Relaxed structures from a DFT study of an adlayer of atomic Mo on Si-terminated hexagonal MoSi2(10-11)

They can include metastable forms and reference structures, such as a clean host or a free molecule. Learned potentials proposed many of the starting structures, and made any amorphous part.

A slab (Mo37Si42), relaxed in rev-vdW-DF2 with the first 27 atoms held:
79
Lattice="10.3614 0 0 -1.1248 10.3002 0 0 0 22.5" pbc="T T F"
Si 4.466 0.665 6
Si 9.451 2.389 6.018
Si 7.545 4.098 6
Si 2.169 5.822 6.018
Si 0.262 7.532 6
Si 5.248 9.255 6.018
Si 1.502 1.751 6.596
Si 4.58 5.184 6.596
Si 7.659 8.617 6.596
Si 7.383 1.099 7.139
Mo 5.476 2.832 7.148
Si 0.1 4.532 7.139
Mo 8.555 6.265 7.148
Si 3.179 7.965 7.139
Mo 1.273 9.699 7.148
Mo 9.818 0.487 7.717
Mo 2.536 3.92 7.717
Mo 5.614 7.354 7.717
Si 3.408 1.566 8.296
Mo 8.417 3.292 8.287
Si 6.487 4.999 8.296
Mo 1.134 6.726 8.287
Si -0.796 8.433 8.296
Mo 4.213 10.159 8.287
Si 0.491 2.657 8.839
Si 3.57 6.09 8.839
Si 6.649 9.524 8.839
Si 1.38 0.362 9.365
Si 6.369 2.092 9.387
Si 4.464 3.801 9.354
Si 9.444 5.526 9.387
Si 7.54 7.233 9.362
Si 2.162 8.962 9.389
Si 1.489 4.881 10.04
Si 4.572 8.319 10.044
Si 8.771 1.458 10.059
Si 4.279 0.797 10.55
Si 7.355 4.229 10.537
Si 0.073 7.671 10.541
Mo 2.351 2.512 10.561
Mo 5.435 5.957 10.561
Mo 8.51 9.389 10.558
Mo 6.699 0.19 11.142
Mo 2.493 7.057 11.147
Mo 9.783 3.619 11.152
Mo 5.275 3.044 11.609
Mo 8.368 6.481 11.629
Mo 1.081 9.913 11.639
Si 0.276 1.199 11.834
Si 3.344 4.639 11.817
Si 6.435 8.077 11.837
Si 0.5 5.896 12.289
Si 3.548 9.298 12.285
Si 7.77 2.549 12.365
Si 3.233 1.767 12.876
Si 1.231 3.464 12.937
Si 6.345 5.244 12.894
Si 4.267 6.903 12.901
Si 9.3 8.627 12.88
Si 8.439 0.096 12.958
Mo 5.878 1.192 13.6
Mo 1.577 8.044 13.637
Mo 9.055 4.664 13.662
Mo 9.691 2.022 14.127
Mo 2.337 5.411 14.093
Mo 5.402 8.867 14.057
Mo 1.225 0.205 14.239
Mo 4.516 3.805 14.203
Mo 7.497 7.133 14.248
Mo -0.282 6.871 14.611
Mo 2.741 10.251 14.612
Mo 7.123 3.55 14.675
Mo 2.25 2.534 15.032
Mo 5.193 6.177 15.006
Mo 8.207 9.429 15.003
Mo 7.475 1.124 15.435
Mo 0.278 4.15 15.46
Mo 3.091 7.716 15.462
Mo 4.754 2.009 15.859

A slab (Mo37Si42), relaxed in rev-vdW-DF2 with the first 27 atoms held:
79
Lattice="10.3614 0 0 -1.1248 10.3002 0 0 0 22.5" pbc="T T F"
Si 4.466 0.665 6
Si 9.451 2.389 6.018
Si 7.545 4.098 6
Si 2.169 5.822 6.018
Si 0.262 7.532 6
Si 5.248 9.255 6.018
Si 1.502 1.751 6.596
Si 4.58 5.184 6.596
Si 7.659 8.617 6.596
Si 7.383 1.099 7.139
Mo 5.476 2.832 7.148
Si 0.1 4.532 7.139
Mo 8.555 6.265 7.148
Si 3.179 7.965 7.139
Mo 1.273 9.699 7.148
Mo 9.818 0.487 7.717
Mo 2.536 3.92 7.717
Mo 5.614 7.354 7.717
Si 3.408 1.566 8.296
Mo 8.417 3.292 8.287
Si 6.487 4.999 8.296
Mo 1.134 6.726 8.287
Si -0.796 8.433 8.296
Mo 4.213 10.159 8.287
Si 0.491 2.657 8.839
Si 3.57 6.09 8.839
Si 6.649 9.524 8.839
Si 7.545 7.24 9.328
Si 1.383 0.371 9.364
Si 6.357 2.087 9.396
Si 4.465 3.791 9.369
Si 9.446 5.53 9.382
Si 2.158 8.97 9.409
Si 8.776 1.457 10.037
Si 1.472 4.897 10.055
Si 4.54 8.326 10.056
Mo 2.349 2.535 10.546
Mo 5.434 5.96 10.544
Si 7.334 4.227 10.565
Si 0.054 7.657 10.566
Mo 8.536 9.412 10.554
Si 4.268 0.787 10.652
Mo 6.725 0.178 11.117
Mo 9.764 3.649 11.118
Mo 2.476 7.063 11.159
Mo 8.327 6.459 11.568
Mo 5.29 3.03 11.68
Si 6.475 8.096 11.738
Mo 1.047 9.919 11.65
Si 3.372 4.639 11.768
Si 0.297 1.259 11.866
Si 7.747 2.375 12.267
Si 0.355 5.902 12.374
Si 3.37 9.111 12.469
Si 4.456 6.937 12.746
Si 8.581 0.058 12.807
Si 3.065 1.842 12.936
Si 1.21 3.618 12.853
Si 9.413 8.669 12.936
Si 6.23 5.124 13.039
Mo 5.453 0.943 13.482
Mo 8.791 4.625 13.621
Mo 1.379 7.92 13.798
Mo 2.547 5.572 13.945
Mo 5.608 8.893 14.007
Mo 9.645 2.068 14.08
Mo 7.656 7.194 14.132
Mo 1.662 0.209 14.395
Mo 4.387 3.7 14.379
Mo 6.818 2.81 14.563
Mo 1.866 2.744 14.966
Mo 0.172 5.345 15.027
Mo 4.931 6.22 14.992
Mo 8.287 9.927 15.025
Mo 3.117 8.959 15.077
Mo -0.678 7.802 15.409
Mo 4.193 1.175 15.506
Mo 7.211 5.21 15.551
Mo 6.928 0.54 15.665

A slab (Mo37Si42), relaxed in rev-vdW-DF2 with the first 27 atoms held:
79
Lattice="10.3614 0 0 -1.1248 10.3002 0 0 0 22.5" pbc="T T F"
Si 4.466 0.665 6
Si 9.451 2.389 6.018
Si 7.545 4.098 6
Si 2.169 5.822 6.018
Si 0.262 7.532 6
Si 5.248 9.255 6.018
Si 1.502 1.751 6.596
Si 4.58 5.184 6.596
Si 7.659 8.617 6.596
Si 7.383 1.099 7.139
Mo 5.476 2.832 7.148
Si 0.1 4.532 7.139
Mo 8.555 6.265 7.148
Si 3.179 7.965 7.139
Mo 1.273 9.699 7.148
Mo 9.818 0.487 7.717
Mo 2.536 3.92 7.717
Mo 5.614 7.354 7.717
Si 3.408 1.566 8.296
Mo 8.417 3.292 8.287
Si 6.487 4.999 8.296
Mo 1.134 6.726 8.287
Si -0.796 8.433 8.296
Mo 4.213 10.159 8.287
Si 0.491 2.657 8.839
Si 3.57 6.09 8.839
Si 6.649 9.524 8.839
Si 1.382 0.368 9.344
Si 6.371 2.097 9.382
Si 4.465 3.797 9.367
Si 9.446 5.52 9.393
Si 7.548 7.225 9.364
Si 2.164 8.956 9.375
Si 8.757 1.448 10.034
Si 4.564 8.307 10.025
Si 1.489 4.884 10.058
Si 4.28 0.821 10.516
Mo 2.363 2.521 10.545
Si 0.075 7.669 10.535
Si 7.367 4.226 10.567
Mo 5.443 5.936 10.571
Mo 8.5 9.386 10.6
Mo 6.684 0.194 11.121
Mo 2.5 7.047 11.131
Mo 9.782 3.618 11.162
Mo 5.298 3.02 11.644
Mo 8.369 6.49 11.643
Mo 1.073 9.935 11.602
Si 0.255 1.234 11.789
Si 3.357 4.618 11.809
Si 6.399 8.06 11.796
Si 3.536 9.375 12.233
Si 7.749 2.39 12.295
Si 0.505 5.937 12.323
Si 3.266 1.832 12.859
Si 4.311 6.831 12.879
Si -0.804 8.659 12.918
Si 7.366 10.217 12.869
Si 1.11 3.464 13.045
Si 6.412 5.262 12.957
Mo 8.952 4.6 13.646
Mo 1.792 8.13 13.65
Mo 5.815 1.188 13.697
Mo 5.3 8.819 14.006
Mo 1.369 0.46 14.122
Mo 9.528 1.864 14.095
Mo 2.39 5.462 14.108
Mo 4.381 3.758 14.211
Mo 7.618 7.493 14.232
Mo 3.882 0.058 14.591
Mo 6.85 3.29 14.616
Mo -0.128 6.853 14.638
Mo 5.285 6.097 15.029
Mo 2.238 2.64 15.069
Mo 7.921 0.207 15.228
Mo 0.256 4.429 15.432
Mo 9.005 9.299 15.39
Mo 3.187 7.535 15.494
Mo 7.759 5.508 15.692

A slab (Mo37Si42), relaxed in rev-vdW-DF2 with the first 27 atoms held:
79
Lattice="10.3614 0 0 -1.1248 10.3002 0 0 0 22.5" pbc="T T F"
Si 4.466 0.665 6
Si 9.451 2.389 6.018
Si 7.545 4.098 6
Si 2.169 5.822 6.018
Si 0.262 7.532 6
Si 5.248 9.255 6.018
Si 1.502 1.751 6.596
Si 4.58 5.184 6.596
Si 7.659 8.617 6.596
Si 7.383 1.099 7.139
Mo 5.476 2.832 7.148
Si 0.1 4.532 7.139
Mo 8.555 6.265 7.148
Si 3.179 7.965 7.139
Mo 1.273 9.699 7.148
Mo 9.818 0.487 7.717
Mo 2.536 3.92 7.717
Mo 5.614 7.354 7.717
Si 3.408 1.566 8.296
Mo 8.417 3.292 8.287
Si 6.487 4.999 8.296
Mo 1.134 6.726 8.287
Si -0.796 8.433 8.296
Mo 4.213 10.159 8.287
Si 0.491 2.657 8.839
Si 3.57 6.09 8.839
Si 6.649 9.524 8.839
Si 4.46 3.796 9.329
Si 7.552 7.234 9.332
Si 1.384 0.363 9.389
Si 6.365 2.079 9.381
Si 9.448 5.52 9.396
Si 2.149 8.952 9.399
Si 4.544 8.328 10.045
Si 8.777 1.478 10.069
Si 1.464 4.906 10.074
Si 7.343 4.208 10.532
Si 4.249 0.777 10.589
Mo 2.344 2.532 10.558
Mo 5.42 5.971 10.551
Si 0.06 7.638 10.587
Mo 8.528 9.416 10.56
Mo 6.694 0.203 11.144
Mo 9.766 3.646 11.19
Mo 2.481 7.074 11.174
Mo 5.248 3.012 11.572
Mo 8.328 6.446 11.577
Si 3.384 4.672 11.747
Si 6.489 8.116 11.74
Mo 1.07 9.866 11.709
Si 0.327 1.244 11.861
Si 3.515 9.214 12.299
Si 7.715 2.498 12.353
Si 0.355 5.855 12.416
Si 8.621 0.11 12.776
Si 1.317 3.577 12.84
Si 6.319 5.071 12.814
Si 4.474 6.933 12.836
Si 9.357 8.517 12.937
Si 3.128 1.692 12.98
Mo 5.69 1.223 13.586
Mo 1.337 7.841 13.831
Mo 8.754 4.839 13.867
Mo 2.677 5.604 13.991
Mo 5.557 9.06 13.953
Mo 9.665 2.089 14.105
Mo 4.474 3.716 14.134
Mo 7.386 7.134 14.126
Mo 1.468 0.241 14.399
Mo 2.796 9.597 14.696
Mo 7.158 2.927 14.838
Mo 1.812 2.669 15.011
Mo 8.209 9.841 15.006
Mo 0.341 5.257 15.079
Mo 4.123 7.407 15.247
Mo 5.886 5.417 15.251
Mo -0.749 7.514 15.31
Mo 4.15 1.689 15.544
Mo 7.282 0.703 15.747

A slab (Mo39Si42), relaxed in rev-vdW-DF2 with the first 27 atoms held:
81
Lattice="10.3614 0 0 -1.1248 10.3002 0 0 0 22.5" pbc="T T F"
Si 4.466 0.665 6
Si 9.451 2.389 6.018
Si 7.545 4.098 6
Si 2.169 5.822 6.018
Si 0.262 7.532 6
Si 5.248 9.255 6.018
Si 1.502 1.751 6.596
Si 4.58 5.184 6.596
Si 7.659 8.617 6.596
Si 7.383 1.099 7.139
Mo 5.476 2.832 7.148
Si 0.1 4.532 7.139
Mo 8.555 6.265 7.148
Si 3.179 7.965 7.139
Mo 1.273 9.699 7.148
Mo 9.818 0.487 7.717
Mo 2.536 3.92 7.717
Mo 5.614 7.354 7.717
Si 3.408 1.566 8.296
Mo 8.417 3.292 8.287
Si 6.487 4.999 8.296
Mo 1.134 6.726 8.287
Si -0.796 8.433 8.296
Mo 4.213 10.159 8.287
Si 0.491 2.657 8.839
Si 3.57 6.09 8.839
Si 6.649 9.524 8.839
Si 4.47 3.791 9.325
Si 1.388 0.356 9.373
Si 6.357 2.081 9.382
Si 9.445 5.563 9.406
Si 7.561 7.248 9.364
Si 2.15 8.964 9.389
Si 8.778 1.437 10.026
Si 1.45 4.878 10.048
Si 4.606 8.271 9.973
Si 7.357 4.213 10.514
Mo 5.426 5.933 10.544
Si 4.278 0.858 10.595
Mo 2.347 2.528 10.569
Mo 8.541 9.422 10.574
Si 0.043 7.726 10.709
Mo 6.724 0.135 11.1
Mo 9.744 3.669 11.153
Mo 2.486 7.036 11.158
Mo 5.307 2.975 11.576
Si 3.391 4.667 11.65
Mo 8.303 6.413 11.642
Si 0.31 1.332 11.718
Mo 1.162 9.954 11.655
Si 6.482 8.106 11.825
Si 3.556 9.152 11.983
Si 7.667 2.329 12.174
Si 0.399 5.886 12.382
Si 6.298 5.018 12.756
Si 4.441 6.876 12.922
Si 8.363 0.053 13.018
Si 0.942 3.58 13.042
Mo 4.771 0.931 13.461
Mo -0.711 9.849 13.521
Mo 3.352 3.176 13.731
Si 9.209 7.448 13.792
Mo 8.756 4.739 13.892
Mo 2.514 5.681 13.903
Mo 1.994 8.465 13.888
Mo 9.341 2.172 14.027
Mo 5.155 9.129 13.964
Mo 6.527 3.075 14.341
Mo 6.746 6.872 14.373
Si 2.437 0.776 14.584
Mo 5.01 4.997 15.102
Mo 0.401 6.029 15.189
Mo 7.272 0.809 15.346
Mo 7.851 9.144 15.346
Mo 1.332 3.032 15.361
Mo 3.985 7.202 15.499
Mo 4.653 2.074 15.708
Mo 0.348 8.597 15.733
Mo 0.14 0.803 15.834
Mo 3.163 9.632 15.764
Mo 8.434 6.43 16.005

A slab (Mo39Si42), relaxed in rev-vdW-DF2 with the first 27 atoms held:
81
Lattice="10.3614 0 0 -1.1248 10.3002 0 0 0 22.5" pbc="T T F"
Si 4.466 0.665 6
Si 9.451 2.389 6.018
Si 7.545 4.098 6
Si 2.169 5.822 6.018
Si 0.262 7.532 6
Si 5.248 9.255 6.018
Si 1.502 1.751 6.596
Si 4.58 5.184 6.596
Si 7.659 8.617 6.596
Si 7.383 1.099 7.139
Mo 5.476 2.832 7.148
Si 0.1 4.532 7.139
Mo 8.555 6.265 7.148
Si 3.179 7.965 7.139
Mo 1.273 9.699 7.148
Mo 9.818 0.487 7.717
Mo 2.536 3.92 7.717
Mo 5.614 7.354 7.717
Si 3.408 1.566 8.296
Mo 8.417 3.292 8.287
Si 6.487 4.999 8.296
Mo 1.134 6.726 8.287
Si -0.796 8.433 8.296
Mo 4.213 10.159 8.287
Si 0.491 2.657 8.839
Si 3.57 6.09 8.839
Si 6.649 9.524 8.839
Si 4.47 3.788 9.319
Si 1.386 0.359 9.374
Si 6.366 2.079 9.378
Si 9.444 5.561 9.412
Si 7.565 7.253 9.359
Si 2.151 8.968 9.392
Si 8.781 1.453 10.048
Si 4.601 8.278 9.974
Si 1.44 4.871 10.054
Mo 2.358 2.531 10.54
Si 7.37 4.215 10.53
Mo 5.42 5.935 10.535
Si 4.268 0.858 10.613
Mo 8.536 9.437 10.573
Si 0.03 7.736 10.711
Mo 6.716 0.14 11.095
Mo 9.752 3.663 11.194
Mo 2.477 7.039 11.151
Mo 5.32 2.974 11.56
Si 3.383 4.675 11.631
Mo 8.305 6.421 11.638
Mo 1.151 9.962 11.661
Si 0.321 1.357 11.765
Si 6.471 8.078 11.831
Si 3.548 9.134 11.997
Si 7.672 2.336 12.231
Si 0.404 5.886 12.369
Si 6.261 5.025 12.745
Si 8.379 0.062 12.938
Si 4.452 6.86 12.885
Si 0.885 3.594 13.2
Mo 4.854 0.889 13.447
Mo -0.704 9.839 13.522
Mo 3.437 3.112 13.617
Mo 8.765 4.792 13.849
Si 9.098 7.461 13.827
Mo 2.532 5.649 13.914
Mo 1.97 8.378 13.906
Mo 5.204 9.028 13.957
Mo 9.338 2.12 14.107
Mo 6.474 3.118 14.35
Si 2.518 0.699 14.479
Mo 6.716 6.71 14.493
Mo 0.298 5.771 15.082
Mo 7.618 9.391 15.231
Mo 1.573 2.947 15.444
Mo 4.709 4.511 15.444
Mo 4.05 7.002 15.447
Mo 6.724 0.936 15.538
Mo 0.175 8.535 15.68
Mo 3.261 9.508 15.693
Mo 0.336 0.825 15.868
Mo 4.351 2.033 15.943
Mo 8.455 7.045 16.212

A slab (Mo39Si42), relaxed in rev-vdW-DF2 with the first 27 atoms held:
81
Lattice="10.3614 0 0 -1.1248 10.3002 0 0 0 22.5" pbc="T T F"
Si 4.466 0.665 6
Si 9.451 2.389 6.018
Si 7.545 4.098 6
Si 2.169 5.822 6.018
Si 0.262 7.532 6
Si 5.248 9.255 6.018
Si 1.502 1.751 6.596
Si 4.58 5.184 6.596
Si 7.659 8.617 6.596
Si 7.383 1.099 7.139
Mo 5.476 2.832 7.148
Si 0.1 4.532 7.139
Mo 8.555 6.265 7.148
Si 3.179 7.965 7.139
Mo 1.273 9.699 7.148
Mo 9.818 0.487 7.717
Mo 2.536 3.92 7.717
Mo 5.614 7.354 7.717
Si 3.408 1.566 8.296
Mo 8.417 3.292 8.287
Si 6.487 4.999 8.296
Mo 1.134 6.726 8.287
Si -0.796 8.433 8.296
Mo 4.213 10.159 8.287
Si 0.491 2.657 8.839
Si 3.57 6.09 8.839
Si 6.649 9.524 8.839
Si 4.483 3.796 9.307
Si 1.391 0.368 9.363
Si 6.36 2.064 9.376
Si 9.428 5.568 9.403
Si 7.542 7.26 9.363
Si 2.165 8.973 9.392
Si 1.434 4.879 10.022
Si 4.606 8.321 10.05
Si 8.752 1.435 10.068
Si 7.356 4.233 10.515
Mo 5.415 5.961 10.522
Si 4.256 0.822 10.631
Mo 2.35 2.549 10.553
Mo 8.537 9.426 10.56
Si 0.017 7.71 10.701
Mo 2.473 7.049 11.13
Mo 6.715 0.166 11.192
Mo 9.753 3.655 11.162
Mo 5.328 2.981 11.531
Si 3.393 4.71 11.57
Mo 8.277 6.416 11.62
Mo 1.107 9.908 11.612
Si 0.268 1.28 11.756
Si 6.589 8.21 11.95
Si 3.503 9.112 12.129
Si 7.713 2.416 12.248
Si 0.39 5.838 12.342
Si 6.125 4.983 12.756
Si 1.141 3.5 12.898
Si 4.385 6.884 12.896
Si 8.075 0.344 13.473
Mo 4.902 0.934 13.464
Mo 3.538 3.184 13.563
Mo 8.722 4.74 13.728
Mo 1.426 8.136 13.728
Mo -0.914 9.895 13.653
Si 9.2 7.42 13.806
Si 2.461 0.827 13.915
Mo 2.478 5.632 13.882
Mo 9.575 2.333 14.068
Mo 5.161 8.953 14.067
Mo 6.455 3.121 14.404
Mo 6.66 6.663 14.428
Mo 0.209 5.627 15.091
Mo 1.533 3.004 15.316
Mo 4.81 4.79 15.304
Mo 3.77 7.249 15.416
Mo 7.836 9.024 15.354
Mo 6.168 0.873 15.593
Mo 2.579 9.561 15.57
Mo 1.08 0.638 15.911
Mo 4.068 2.153 15.915
Mo 0.262 8.436 15.947
Mo 8.392 6.749 16.154

A slab (Mo39Si42), relaxed in rev-vdW-DF2 with the first 27 atoms held:
81
Lattice="10.3614 0 0 -1.1248 10.3002 0 0 0 22.5" pbc="T T F"
Si 4.466 0.665 6
Si 9.451 2.389 6.018
Si 7.545 4.098 6
Si 2.169 5.822 6.018
Si 0.262 7.532 6
Si 5.248 9.255 6.018
Si 1.502 1.751 6.596
Si 4.58 5.184 6.596
Si 7.659 8.617 6.596
Si 7.383 1.099 7.139
Mo 5.476 2.832 7.148
Si 0.1 4.532 7.139
Mo 8.555 6.265 7.148
Si 3.179 7.965 7.139
Mo 1.273 9.699 7.148
Mo 9.818 0.487 7.717
Mo 2.536 3.92 7.717
Mo 5.614 7.354 7.717
Si 3.408 1.566 8.296
Mo 8.417 3.292 8.287
Si 6.487 4.999 8.296
Mo 1.134 6.726 8.287
Si -0.796 8.433 8.296
Mo 4.213 10.159 8.287
Si 0.491 2.657 8.839
Si 3.57 6.09 8.839
Si 6.649 9.524 8.839
Si 4.475 3.788 9.316
Si 1.383 0.361 9.372
Si 6.371 2.079 9.38
Si 9.445 5.555 9.418
Si 7.563 7.254 9.364
Si 2.151 8.968 9.387
Si 4.603 8.28 9.969
Si 8.78 1.458 10.068
Si 1.436 4.865 10.06
Mo 2.366 2.526 10.526
Si 7.378 4.208 10.534
Mo 5.422 5.938 10.521
Si 4.279 0.862 10.604
Mo 8.527 9.441 10.576
Si 0.033 7.748 10.711
Mo 6.712 0.144 11.102
Mo 2.475 7.035 11.134
Mo 9.756 3.662 11.219
Mo 5.32 2.978 11.568
Si 3.386 4.669 11.621
Mo 8.312 6.43 11.65
Mo 1.156 9.979 11.656
Si 0.338 1.391 11.789
Si 6.474 8.107 11.828
Si 3.536 9.124 11.986
Si 7.652 2.338 12.277
Si 0.389 5.882 12.378
Si 6.304 5.059 12.722
Si 4.446 6.855 12.84
Si 8.297 0.034 13.029
Mo 4.807 0.863 13.442
Si 0.746 3.669 13.399
Mo -0.768 9.772 13.436
Mo 3.381 3.072 13.591
Mo 8.652 4.685 13.893
Mo 2.548 5.615 13.873
Si 9.171 7.369 13.856
Mo 1.912 8.325 13.861
Mo 5.126 9.059 13.967
Mo 9.304 2.026 14.185
Si 2.436 0.658 14.365
Mo 6.367 3.184 14.355
Mo 6.675 6.826 14.406
Mo 0.406 5.918 15.158
Mo 6.954 0.96 15.31
Mo 7.845 9.151 15.265
Mo 4.096 6.957 15.37
Mo 1.724 2.861 15.499
Mo 4.383 4.287 15.607
Mo 2.979 9.439 15.749
Mo 0.349 0.652 15.836
Mo 0.31 8.48 15.775
Mo 4.415 1.807 15.911
Mo 8.444 6.25 15.987
